Relaxed surfaces of GaTi3N2 (P63/mmc)

Miller indices refer to the conventional cell with roughly a = 3.0 Å, c = 18.2 Å. A slab's termination, or an adsorbate's site, needn't be the most stable one. Unless it was free, the lattice is the bulk crystal's, which may come from another functional.

A (10-10) slab (8 Ga, 16 N and 24 Ti atoms), relaxed in r2SCAN:
48
Lattice="2.9977 0 0 0 18.1188 0 0 0 27.6802" pbc="T T F"
Ga 0 4.53 7.605
Ti 1.499 2.341 8.407
Ti 1.499 6.719 8.407
N 0 1.158 9.051
N 0 7.902 9.051
Ga 1.499 4.53 10.025
Ti 1.499 0.09 10.06
Ti 1.499 8.97 10.06
Ti 0 2.405 10.836
Ti 0 6.654 10.836
N 0 10.312 10.782
N 0 16.867 10.782
Ti 1.499 11.34 11.638
Ti 1.499 15.838 11.638
N 1.499 1.247 11.715
N 1.499 7.812 11.715
Ga 0 13.589 12.412
Ti 0 0.026 12.593
Ga 0 4.53 12.584
Ti 0 9.034 12.593
Ti 1.499 2.381 13.416
Ti 1.499 6.679 13.416
N 1.499 10.318 13.363
N 1.499 16.86 13.363
N 0 1.259 14.317
N 0 7.801 14.317
Ti 0 11.44 14.264
Ti 0 15.738 14.264
Ti 1.499 9.085 15.087
Ga 1.499 13.589 15.096
Ti 1.499 18.093 15.087
Ga 1.499 4.53 15.268
Ti 0 2.281 16.042
Ti 0 6.779 16.042
N 0 10.306 15.966
N 0 16.872 15.966
Ti 1.499 11.465 16.844
Ti 1.499 15.714 16.844
N 1.499 1.252 16.898
N 1.499 7.807 16.898
Ti 0 9.149 17.62
Ti 0 18.029 17.62
Ga 0 13.589 17.655
N 1.499 10.217 18.629
N 1.499 16.961 18.629
Ti 0 11.4 19.273
Ti 0 15.778 19.273
Ga 1.499 13.589 20.075

A (10-11) slab (8 Ga, 16 N and 24 Ti atoms), relaxed in r2SCAN with the first 21 atoms held:
48
Lattice="2.9977 0 0 1.4988 18.3038 0 0 0 27.6709" pbc="T T F"
N 2.998 9.709 11.595
Ti 1.499 17.567 11.847
N 1.499 7.122 12.099
Ga 2.998 3.748 12.49
N 2.998 16.213 12.527
Ti 1.499 10.7 12.612
Ti 1.499 1.487 13.04
Ti 2.998 8.231 13.132
Ti 1.499 14.976 13.224
N 2.998 0.25 13.737
Ti 1.499 5.763 13.653
Ga 2.998 12.715 13.774
N 1.499 9.34 14.165
Ti 2.998 17.199 14.417
N 2.998 6.754 14.669
Ga 1.499 3.379 15.059
N 1.499 15.845 15.097
Ti 2.998 10.332 15.181
Ti 2.998 1.118 15.61
Ti 1.499 7.863 15.702
Ti 2.998 14.608 15.794
Ga 2.998 4.457 7.59
Ti 1.499 2.159 8.065
N 2.998 0.891 8.528
Ti 1.499 6.527 8.689
Ti 2.998 17.987 9.372
N 2.998 7.608 9.499
N 1.499 16.544 9.909
Ga 1.499 4.108 9.971
Ti 2.998 1.868 10.473
Ti 1.499 8.543 10.658
Ti 2.998 15.431 10.651
Ti 2.998 6.113 11.075
N 1.499 0.607 11.176
Ga 1.499 13.106 11.244
Ti 2.998 5.455 16.233
Ga 1.499 12.343 16.348
N 2.998 18.266 16.332
N 2.998 8.972 16.717
Ti 1.499 16.821 16.877
N 1.499 6.341 17.258
N 2.998 15.611 17.725
Ti 1.499 10.008 17.789
Ti 2.998 7.56 18.161
Ti 1.499 14.347 18.21
Ga 2.998 12.139 18.875
N 1.499 8.47 19.337
Ti 2.998 9.553 20.042

A (20-21) slab (16 Ga, 32 N and 48 Ti atoms), relaxed in r2SCAN with the first 50 atoms held:
96
Lattice="2.9977 0 0 1.4988 36.3304 0 0 0 28.5716" pbc="T T F"
Ti 1.499 26.923 11.558
N 2.998 16.584 11.685
N 1.499 7.486 11.9
Ti 2.998 20.189 11.943
Ga 1.499 31.441 11.881
Ti 1.499 11.091 12.159
Ti 1.499 35.959 12.205
Ti 2.998 24.498 12.252
Ga 2.998 4.147 12.529
Ti 1.499 15.4 12.467
N 2.998 28.102 12.51
N 1.499 19.004 12.726
Ti 2.998 8.665 12.852
N 2.998 34.656 12.979
Ti 1.499 1.931 13.238
Ga 2.998 13.183 13.176
N 1.499 25.558 13.195
Ti 1.499 6.24 13.546
Ti 2.998 17.701 13.5
Ti 1.499 29.163 13.453
N 1.499 9.844 13.805
Ga 2.998 22.22 13.824
Ti 1.499 33.472 13.762
N 2.998 0.746 14.02
Ti 2.998 26.738 14.147
N 1.499 16.399 14.274
N 2.998 7.3 14.49
Ti 1.499 20.003 14.532
Ga 2.998 31.256 14.471
Ti 2.998 10.905 14.748
Ti 1.499 24.312 14.841
Ti 2.998 35.774 14.795
Ga 1.499 3.962 15.118
Ti 2.998 15.214 15.057
N 1.499 27.917 15.099
N 2.998 18.819 15.315
Ti 1.499 8.48 15.442
N 1.499 34.471 15.569
Ti 2.998 1.745 15.827
Ga 1.499 12.998 15.766
N 2.998 25.373 15.785
Ti 2.998 28.978 16.043
Ti 2.998 6.054 16.136
Ti 1.499 17.516 16.089
N 2.998 9.659 16.394
Ga 1.499 22.034 16.413
Ti 2.998 33.287 16.351
N 1.499 0.561 16.61
Ti 1.499 26.552 16.737
N 2.998 16.213 16.863
Ga 2.998 4.52 7.597
Ti 1.499 2.256 8.229
Ti 1.499 6.665 8.547
N 2.998 1.022 8.778
Ga 2.998 22.568 8.886
N 2.998 7.807 9.28
Ti 1.499 20.315 9.521
Ti 2.998 36.206 9.706
Ti 1.499 24.716 9.826
Ga 1.499 4.334 9.995
N 2.998 19.08 10.077
N 1.499 34.805 10.344
Ti 1.499 8.813 10.367
N 2.998 25.876 10.522
Ti 2.998 2.133 10.649
Ti 2.998 6.414 10.95
Ti 1.499 17.932 11.015
N 2.998 10.105 11.208
Ti 2.998 33.743 11.162
Ga 1.499 22.401 11.29
N 1.499 0.922 11.44
N 1.499 7.038 17.086
Ti 2.998 19.742 17.131
Ga 1.499 31.063 17.062
Ti 1.499 10.729 17.345
Ti 1.499 35.545 17.277
Ti 2.998 24.191 17.438
Ti 1.499 15.005 17.651
N 2.998 27.728 17.671
Ti 2.998 8.331 17.928
N 1.499 18.67 17.942
N 2.998 34.401 18.216
Ga 2.998 12.807 18.303
N 1.499 25.142 18.398
Ti 2.998 17.27 18.588
Ti 1.499 28.835 18.669
Ti 1.499 33.176 18.785
N 1.499 9.336 19.015
Ti 2.998 26.422 19.212
N 1.499 16.124 19.516
Ga 2.998 31.029 19.606
Ti 2.998 10.478 19.749
Ti 2.998 14.888 20.07
N 1.499 27.411 20.322
Ga 1.499 12.625 20.698
Ti 2.998 28.539 20.951

A (10-12) slab (10 Ga, 20 N and 30 Ti atoms), relaxed in r2SCAN:
60
Lattice="2.9977 0 0 0 18.848 0 0 0 29.3154" pbc="T T F"
Ti 1.499 6.099 7.608
Ga 1.499 3.44 8.444
N 0 7.065 8.449
Ti 0 1.192 8.816
N 1.499 18.734 9.129
Ti 1.499 7.814 9.732
Ti 0 5.379 9.822
Ti 0 17.432 9.806
N 1.499 15.944 10.14
Ti 0 14.735 10.699
N 0 8.876 10.775
Ga 0 2.906 10.944
Ga 1.499 12.374 10.933
N 1.499 6.258 11.012
Ti 1.499 0.61 11.181
N 0 18.115 11.704
Ti 1.499 9.721 11.808
Ti 0 7.211 12.192
Ti 1.499 16.714 12.225
Ti 1.499 4.737 12.364
N 0 15.28 12.647
Ti 1.499 13.954 13.197
N 1.499 8.237 13.278
Ga 0 11.621 13.293
Ga 1.499 2.202 13.451
N 0 5.569 13.522
Ti 0 18.763 13.657
N 1.499 17.428 14.188
Ti 0 9.096 14.424
Ti 1.499 6.563 14.658
Ti 0 15.987 14.658
Ti 0 4.031 14.891
N 1.499 14.547 15.127
Ti 0 13.212 15.658
N 0 7.558 15.794
Ga 1.499 10.925 15.864
Ga 0 1.506 16.022
N 1.499 4.89 16.037
Ti 1.499 18.021 16.119
N 0 16.695 16.669
Ti 1.499 8.39 16.952
Ti 0 5.916 17.124
Ti 1.499 15.261 17.091
Ti 1.499 3.406 17.507
N 0 13.86 17.611
Ti 1.499 12.517 18.134
N 1.499 6.869 18.303
Ga 1.499 0.753 18.382
Ga 0 10.221 18.371
N 0 4.251 18.541
Ti 0 17.24 18.617
N 1.499 16.03 19.176
Ti 0 7.748 19.493
Ti 0 14.543 19.51
Ti 1.499 5.313 19.584
N 1.499 13.241 20.186
Ti 0 11.935 20.499
N 0 6.062 20.866
Ga 1.499 9.687 20.871
Ti 1.499 7.027 21.708
